Relaxed structures from a DFT study of interstitial H in amorphous In-Ga oxide (In:Ga = 1:2)

They can include metastable forms and reference structures, such as a clean host or a free molecule. Learned potentials proposed many of the starting structures, and made any amorphous part.

A periodic cell (Ga48HIn24O108, charge -1), relaxed in HSE06:
181
Lattice="13.0655 0 0 0 13.0655 0 0 0 13.0655" pbc="T T T"
O 11.978 0.189 0.024
O 4.315 7.659 0.094
O 7.349 8.915 0.213
Ga 1.844 10.038 0.389
O 7.414 4.113 0.469
O 12.198 8.08 0.549
Ga 7.548 2.273 0.585
O 3.839 2.644 0.699
O 1.278 0.809 0.948
O 9.297 2.123 1.099
O 11.741 5.299 1.091
O 2.913 5.673 1.112
Ga 0.615 5.205 1.233
O 6.626 6.588 1.336
O 11.286 10.967 1.321
In 3.355 0.523 1.392
O 7.852 12.162 1.416
O 1.903 8.534 1.45
Ga 12.758 12.254 1.455
O 11.785 2.441 1.803
Ga 3.207 3.971 1.782
Ga 3.325 7.393 1.786
O 1.298 11.254 1.768
O 1.387 3.708 1.941
Ga 7.523 5.14 1.978
Ga 7.258 8.501 2.048
O 5.637 9.492 2.028
Ga 9.499 11.314 2.028
O 6.567 1.77 2.16
Ga 12.831 8.027 2.298
O 4.952 12.402 2.345
Ga 10.369 1.526 2.488
O 8.915 9.652 2.465
O 0.629 6.436 2.64
Ga 6.704 13.018 2.65
In 0.587 1.982 2.723
O 9.181 5.215 2.747
Ga 10.918 5.664 2.744
O 11.101 7.497 2.999
O 10.058 12.802 2.951
O 12.748 0.032 3.075
Ga 4.828 10.681 3.124
O 2.599 1.069 3.274
O 4.211 7.056 3.272
O 4.121 3.68 3.391
Ga 1.565 10.501 3.435
Ga 5.83 2.892 3.493
O 6.849 4.391 3.532
O 7.913 7.594 3.51
O 0.122 9.338 3.515
Ga 9.618 8.386 3.809
O 3.256 10.206 3.945
O 11.829 4.723 4.014
O 7.602 12.669 4.189
O 10.112 2.032 4.26
In 0.537 5.785 4.632
O 5.437 1.546 4.73
O 12.802 2.077 4.71
In 8.225 5.716 4.665
O 1.616 4.077 4.848
O 5.573 10.931 4.774
Ga 13.043 0.173 4.897
O 10.272 9.739 4.931
In 9.572 0.172 4.991
Ga 3.894 7.054 5.017
O 0.92 11.412 4.973
In 3.383 0.819 5.128
Ga 11.177 3.355 5.088
Ga 3.395 4.066 5.1
In 12.189 10.273 5.11
O 9.658 7.093 5.34
O 2.066 7.175 5.279
Ga 7.152 11.439 5.549
O 9.505 4.303 5.661
O 11.625 12.38 5.815
O 4.324 5.42 5.898
O 4.857 8.264 6.007
O 7.512 9.584 6.037
O 1.39 0.63 6.066
O 6.937 6.311 6.2
In 4.232 10.228 6.196
Ga 6.402 1.532 6.312
O 3.26 2.621 6.291
O 12.572 6.46 6.288
O 8.924 11.801 6.311
O 8.291 1.533 6.441
O 6.568 3.548 6.398
In 0.904 2.747 6.518
Ga 6.603 8.069 6.565
O 3.713 12.365 6.558
Ga 8.412 3.367 6.719
Ga 10.749 6.699 6.708
O 11.978 3.47 6.789
O 12.927 9.378 6.802
In 9.364 9.781 6.869
O 6.546 12.653 6.884
In 1.423 7.969 7.041
Ga 5.801 5.096 7.13
In 1.706 11.784 7.062
O 2.506 9.825 7.358
O 1.455 4.723 7.566
O 5.393 1.478 7.848
O 10.399 8.198 7.777
Ga 11.581 12.309 7.783
Ga 12.84 5.387 7.986
O 10.454 0.592 8.095
Ga 3.906 2.475 8.09
O 5.064 10.686 8.134
Ga 5.019 12.609 8.052
In 8.436 12.998 8.053
O 10.962 5.567 8.158
O 10.784 10.666 8.226
O 3.041 7.279 8.344
Ga 11.926 9.098 8.303
O 6.937 8.267 8.363
O 0.215 12.051 8.39
O 0.326 2.054 8.522
O 8.465 3.743 8.486
O 4.258 4.254 8.463
Ga 2.779 5.459 8.631
O 0.192 7.217 8.646
In 11.379 2.624 8.733
O 2.99 1.067 8.768
H 8.684 4.652 8.762
O 6.382 5.675 8.832
O 8.192 11.139 9.032
In 3.207 9.091 9.509
In 6.522 10.007 9.533
O 7.866 1.169 9.62
Ga 7.565 7.063 9.63
Ga 1.513 1.411 9.718
O 12.563 4.541 9.768
O 12.698 9.415 9.923
O 5.376 12.754 9.906
O 9.066 6.015 9.978
Ga 9.06 2.555 10.08
Ga 10.915 5.587 10.053
O 2.478 10.975 10.097
O 2.183 5.24 10.329
In 9.738 10.634 10.321
In 5.816 4.435 10.363
Ga 0.3 7.741 10.434
O 8.189 8.798 10.515
In 0.382 11.335 10.453
Ga 6.314 1.155 10.597
O 11.37 11.95 10.585
O 5.052 2.508 10.726
O 4.908 9.369 10.69
O 0.907 0.237 10.981
O 7.704 3.518 10.992
O 2.101 2.656 11.074
Ga 0.788 4.154 11.103
O 11.827 6.928 11.066
O 1.981 8.038 11.087
In 4.043 11.78 11.258
O 6.879 6.479 11.402
O 10.093 1.745 11.543
Ga 10.606 0.018 11.81
O 10.548 4.73 11.833
O 4.632 5.187 11.945
In 8.507 5.201 11.944
O 9.093 12.007 11.933
Ga 3.682 2.238 11.95
In 2.792 6.303 12.023
O 10.289 9.468 11.98
O 12.841 2.857 12.101
O 6.097 11.302 12.054
Ga 8.746 8.433 12.235
O 3.74 0.435 12.392
O 6.935 1.013 12.411
Ga 0.425 1.196 12.462
O 0.853 5.462 12.502
O 0.317 10.448 12.462
Ga 7.464 12.288 12.684
Ga 5.699 6.416 12.839
Ga 11.276 6.544 12.806
O 9.443 6.887 12.949
In 5.327 9.556 12.912
In 10.978 3.034 13.011
Ga 11.734 9.776 13.023
O 3.483 10.638 12.988
